Relaxed structures: Sr2NiZn2P3

In Sr2NiZn2P3, one Sr atom in 12 was replaced by Zr or Ba. All runs used one cell of 48 atoms, in which the atoms and the lattice relaxed.

Sr2NiZn2P3 (P63/mmc), spin-polarized, relaxed in r2SCAN+rVV10:
{"group": "P6_3/mmc", "cell": {"a": 3.998, "c": 23.043}, "sites": [["Ni", "2d", "1/3", "2/3", 0.75], ["P", "2c", "1/3", "2/3", 0.25], ["P", "4f", "1/3", "2/3", 0.5695], ["Sr", "4e", 0, 0, 0.1551], ["Zn", "4f", "1/3", "2/3", 0.0396]]}

Zr substituting for Sr in Sr2NiZn2P3 (P63/mmc), 1 in 12, spin-polarized, relaxed in r2SCAN:
{"group": "P31m", "cell": {"a": 6.943, "c": 22.791}, "sites": [["Ni", "3c", 0, 0.3217, 0.2415], ["Ni", "3c", 0, 0.6668, 0.7512], ["P", "3c", 0, 0.3179, 0.0767], ["P", "3c", 0, 0.3332, 0.7512], ["P", "3c", 0, 0.334, 0.4266], ["P", "3c", 0, 0.6631, 0.9351], ["P", "3c", 0, 0.6668, 0.5674], ["P", "3c", 0, 0.6671, 0.2437], ["Sr", "1a", 0, 0, 0.3421], ["Sr", "1a", 0, 0, 0.6553], ["Sr", "1a", 0, 0, 0.8466], ["Sr", "2b", "1/3", "2/3", 0.1542], ["Sr", "2b", "1/3", "2/3", 0.3394], ["Sr", "2b", "1/3", "2/3", 0.6553], ["Sr", "2b", "1/3", "2/3", 0.846], ["Zn", "3c", 0, 0.328, 0.9645], ["Zn", "3c", 0, 0.3335, 0.5378], ["Zn", "3c", 0, 0.661, 0.0443], ["Zn", "3c", 0, 0.6668, 0.4572], ["Zr", "1a", 0, 0, 0.1744]]}

Zr substituting for Sr in Sr2NiZn2P3 (P63/mmc), 1 in 12, spin-polarized, relaxed in PBEsol:
{"group": "P31m", "cell": {"a": 6.881, "c": 22.494}, "sites": [["Ni", "3c", 0, 0.3251, 0.2417], ["Ni", "3c", 0, 0.6668, 0.7513], ["P", "3c", 0, 0.3155, 0.078], ["P", "3c", 0, 0.3331, 0.7513], ["P", "3c", 0, 0.334, 0.4258], ["P", "3c", 0, 0.6623, 0.9349], ["P", "3c", 0, 0.6668, 0.5679], ["P", "3c", 0, 0.6679, 0.2429], ["Sr", "1a", 0, 0, 0.3415], ["Sr", "1a", 0, 0, 0.6555], ["Sr", "1a", 0, 0, 0.8466], ["Sr", "2b", "1/3", "2/3", 0.1545], ["Sr", "2b", "1/3", "2/3", 0.3392], ["Sr", "2b", "1/3", "2/3", 0.6555], ["Sr", "2b", "1/3", "2/3", 0.8459], ["Zn", "3c", 0, 0.3271, 0.9649], ["Zn", "3c", 0, 0.3335, 0.5377], ["Zn", "3c", 0, 0.6586, 0.0445], ["Zn", "3c", 0, 0.6669, 0.4571], ["Zr", "1a", 0, 0, 0.1718]]}

Zr substituting for Sr in Sr2NiZn2P3 (P63/mmc), 1 in 12, spin-polarized, relaxed in r2SCAN+rVV10:
{"group": "P31m", "cell": {"a": 6.919, "c": 22.671}, "sites": [["Ni", "3c", 0, 0.3225, 0.2415], ["Ni", "3c", 0, 0.6668, 0.7512], ["P", "3c", 0, 0.3172, 0.0771], ["P", "3c", 0, 0.3332, 0.7512], ["P", "3c", 0, 0.334, 0.4263], ["P", "3c", 0, 0.6629, 0.935], ["P", "3c", 0, 0.6668, 0.5676], ["P", "3c", 0, 0.6671, 0.2436], ["Sr", "1a", 0, 0, 0.3418], ["Sr", "1a", 0, 0, 0.6554], ["Sr", "1a", 0, 0, 0.8465], ["Sr", "2b", "1/3", "2/3", 0.1544], ["Sr", "2b", "1/3", "2/3", 0.3393], ["Sr", "2b", "1/3", "2/3", 0.6554], ["Sr", "2b", "1/3", "2/3", 0.846], ["Zn", "3c", 0, 0.3277, 0.9646], ["Zn", "3c", 0, 0.3335, 0.5378], ["Zn", "3c", 0, 0.6602, 0.0443], ["Zn", "3c", 0, 0.6668, 0.4572], ["Zr", "1a", 0, 0, 0.1733]]}

Ba substituting for Sr in Sr2NiZn2P3 (P63/mmc), 1 in 12, spin-polarized, relaxed in r2SCAN:
{"group": "P31m", "cell": {"a": 6.959, "c": 23.276}, "sites": [["Ba", "1a", 0, 0, 0.1545], ["Ni", "3c", 0, 0.3332, 0.2523], ["Ni", "3c", 0, 0.6666, 0.7494], ["P", "3c", 0, 0.3331, 0.4321], ["P", "3c", 0, 0.3334, 0.7494], ["P", "3c", 0, 0.3377, 0.0668], ["P", "3c", 0, 0.6628, 0.2527], ["P", "3c", 0, 0.6666, 0.5698], ["P", "3c", 0, 0.6678, 0.929], ["Sr", "1a", 0, 0, 0.3466], ["Sr", "1a", 0, 0, 0.655], ["Sr", "1a", 0, 0, 0.8437], ["Sr", "2b", "1/3", "2/3", 0.1552], ["Sr", "2b", "1/3", "2/3", 0.3471], ["Sr", "2b", "1/3", "2/3", 0.655], ["Sr", "2b", "1/3", "2/3", 0.8439], ["Zn", "3c", 0, 0.3333, 0.5404], ["Zn", "3c", 0, 0.335, 0.9584], ["Zn", "3c", 0, 0.6666, 0.4616], ["Zn", "3c", 0, 0.6684, 0.0373]]}

Ba substituting for Sr in Sr2NiZn2P3 (P63/mmc), 1 in 12, spin-polarized, relaxed in PBEsol:
{"group": "P31m", "cell": {"a": 6.892, "c": 23.021}, "sites": [["Ba", "1a", 0, 0, 0.8452], ["Ni", "3c", 0, 0.3334, 0.2505], ["Ni", "3c", 0, 0.6667, 0.7478], ["P", "3c", 0, 0.3321, 0.0714], ["P", "3c", 0, 0.3334, 0.4297], ["P", "3c", 0, 0.3366, 0.7474], ["P", "3c", 0, 0.6624, 0.9326], ["P", "3c", 0, 0.6666, 0.2506], ["P", "3c", 0, 0.6669, 0.5685], ["Sr", "1a", 0, 0, 0.1566], ["Sr", "1a", 0, 0, 0.3447], ["Sr", "1a", 0, 0, 0.6538], ["Sr", "2b", "1/3", "2/3", 0.1564], ["Sr", "2b", "1/3", "2/3", 0.3447], ["Sr", "2b", "1/3", "2/3", 0.6533], ["Sr", "2b", "1/3", "2/3", 0.8444], ["Zn", "3c", 0, 0.3312, 0.9626], ["Zn", "3c", 0, 0.3334, 0.5384], ["Zn", "3c", 0, 0.6649, 0.0414], ["Zn", "3c", 0, 0.6668, 0.4597]]}

Ba substituting for Sr in Sr2NiZn2P3 (P63/mmc), 1 in 12, spin-polarized, relaxed in r2SCAN+rVV10:
{"group": "P31m", "cell": {"a": 6.934, "c": 23.167}, "sites": [["Ba", "1a", 0, 0, 0.1546], ["Ni", "3c", 0, 0.333, 0.2523], ["Ni", "3c", 0, 0.6666, 0.7494], ["P", "3c", 0, 0.3331, 0.4319], ["P", "3c", 0, 0.3334, 0.7494], ["P", "3c", 0, 0.3378, 0.067], ["P", "3c", 0, 0.6627, 0.2527], ["P", "3c", 0, 0.6666, 0.57], ["P", "3c", 0, 0.6679, 0.9288], ["Sr", "1a", 0, 0, 0.3465], ["Sr", "1a", 0, 0, 0.6551], ["Sr", "1a", 0, 0, 0.8436], ["Sr", "2b", "1/3", "2/3", 0.1552], ["Sr", "2b", "1/3", "2/3", 0.347], ["Sr", "2b", "1/3", "2/3", 0.6551], ["Sr", "2b", "1/3", "2/3", 0.8438], ["Zn", "3c", 0, 0.3332, 0.5404], ["Zn", "3c", 0, 0.3351, 0.9584], ["Zn", "3c", 0, 0.6666, 0.4616], ["Zn", "3c", 0, 0.6686, 0.0373]]}
